Relaxed structures: Fm-3m MgO(100) on P4/nmm SnO(001)

8 cells of MgO(100) on 5 of SnO(001), with [010] along [120]; the film is strained by +1.5% and +1.5% in the plane and −0.6% along its normal. The learned potential PET-MAD placed the film on the substrate, for up to three pairs of terminations. DFT then relaxed up to 6 Å on each side of the interface, with the rest of the substrate held and the rest of the film rigid, and the same atoms of each slab alone.

The strained slab of Fm-3m MgO(100) alone (72 Mg and 72 O atoms), relaxed in r2SCAN+rVV10:
144
Lattice="3.7972 7.5945 0 -7.5945 3.7972 0 0 0 30.24" pbc="T T F"
Mg -0.464 2.413 6.807
O -2.363 3.362 6.764
Mg -4.261 4.311 6.807
O 0.485 4.311 6.764
O -6.16 5.26 6.764
Mg -1.413 5.26 6.807
O -3.312 6.21 6.764
Mg 1.435 6.21 6.807
Mg -5.211 7.159 6.807
O -0.464 7.159 6.764
Mg -2.363 8.108 6.807
O 2.384 8.108 6.764
O -4.261 9.058 6.764
Mg 0.485 9.058 6.807
O -1.413 10.007 6.764
Mg -3.312 10.956 6.807
O -0.464 2.413 8.875
Mg -2.363 3.362 8.868
O -4.261 4.311 8.875
Mg 0.485 4.311 8.868
Mg -6.16 5.26 8.868
O -1.413 5.26 8.875
Mg -3.312 6.21 8.868
O 1.435 6.21 8.875
O -5.21 7.159 8.875
Mg -0.464 7.159 8.868
O -2.363 8.108 8.875
Mg 2.384 8.108 8.868
Mg -4.261 9.058 8.868
O 0.485 9.058 8.875
Mg -1.413 10.007 8.868
O -3.312 10.956 8.875
Mg -0.464 2.412 10.956
O -2.362 3.362 10.955
Mg -4.261 4.311 10.956
O 0.486 4.311 10.955
O -6.16 5.26 10.955
Mg -1.413 5.26 10.956
O -3.312 6.21 10.955
Mg 1.435 6.21 10.956
Mg -5.21 7.159 10.956
O -0.464 7.159 10.955
Mg -2.362 8.108 10.956
O 2.384 8.108 10.955
O -4.261 9.058 10.955
Mg 0.485 9.058 10.956
O -1.413 10.007 10.955
Mg -3.312 10.956 10.956
O -0.464 2.413 13.039
Mg -2.362 3.362 13.039
O -4.261 4.311 13.039
Mg 0.486 4.311 13.039
Mg -6.159 5.26 13.039
O -1.413 5.26 13.039
Mg -3.312 6.21 13.039
O 1.435 6.21 13.039
O -5.21 7.159 13.039
Mg -0.464 7.159 13.039
O -2.362 8.108 13.039
Mg 2.384 8.108 13.039
Mg -4.261 9.058 13.039
O 0.486 9.058 13.039
Mg -1.413 10.007 13.039
O -3.312 10.956 13.039
Mg -0.464 2.413 15.12
O -2.362 3.362 15.12
Mg -4.261 4.311 15.12
O 0.486 4.311 15.12
O -6.159 5.26 15.12
Mg -1.413 5.26 15.12
O -3.312 6.21 15.12
Mg 1.435 6.21 15.12
Mg -5.21 7.159 15.12
O -0.464 7.159 15.12
Mg -2.362 8.108 15.12
O 2.384 8.108 15.12
O -4.261 9.058 15.12
Mg 0.486 9.058 15.12
O -1.413 10.007 15.12
Mg -3.312 10.956 15.12
O -0.464 2.413 17.201
Mg -2.362 3.362 17.201
O -4.261 4.311 17.201
Mg 0.486 4.311 17.201
Mg -6.159 5.26 17.201
O -1.413 5.26 17.201
Mg -3.312 6.21 17.201
O 1.435 6.21 17.201
O -5.21 7.159 17.201
Mg -0.464 7.159 17.201
O -2.362 8.108 17.201
Mg 2.384 8.108 17.201
Mg -4.261 9.058 17.201
O 0.486 9.058 17.201
Mg -1.413 10.007 17.201
O -3.312 10.956 17.201
Mg -0.467 2.412 19.284
O -2.364 3.361 19.268
Mg -4.264 4.31 19.284
O 0.484 4.311 19.268
O -6.162 5.26 19.268
Mg -1.416 5.26 19.284
O -3.314 6.209 19.268
Mg 1.432 6.209 19.284
Mg -5.213 7.158 19.284
O -0.466 7.159 19.268
Mg -2.365 8.108 19.284
O 2.382 8.108 19.268
O -4.263 9.057 19.268
Mg 0.483 9.057 19.284
O -1.415 10.007 19.268
Mg -3.315 10.956 19.284
O -0.467 2.412 21.346
O -4.264 4.311 21.346
O -1.416 5.26 21.346
O 1.432 6.209 21.346
O -5.213 7.159 21.346
O -2.365 8.108 21.346
O 0.483 9.057 21.346
O -3.315 10.956 21.346
Mg -2.365 3.362 21.364
Mg 0.483 4.311 21.364
Mg -6.162 5.26 21.364
Mg -3.314 6.21 21.364
Mg -0.466 7.159 21.364
Mg 2.382 8.108 21.364
Mg -4.263 9.057 21.364
Mg -1.416 10.007 21.364
Mg -0.466 2.412 23.436
Mg -4.264 4.311 23.436
Mg -1.416 5.26 23.436
Mg 1.432 6.209 23.436
Mg -5.213 7.159 23.436
Mg -2.365 8.108 23.436
Mg 0.483 9.057 23.436
Mg -3.314 10.956 23.436
O -2.365 3.362 23.457
O 0.483 4.311 23.457
O -6.162 5.26 23.457
O -3.314 6.21 23.457
O -0.466 7.159 23.457
O 2.382 8.108 23.457
O -4.263 9.057 23.457
O -1.415 10.007 23.457
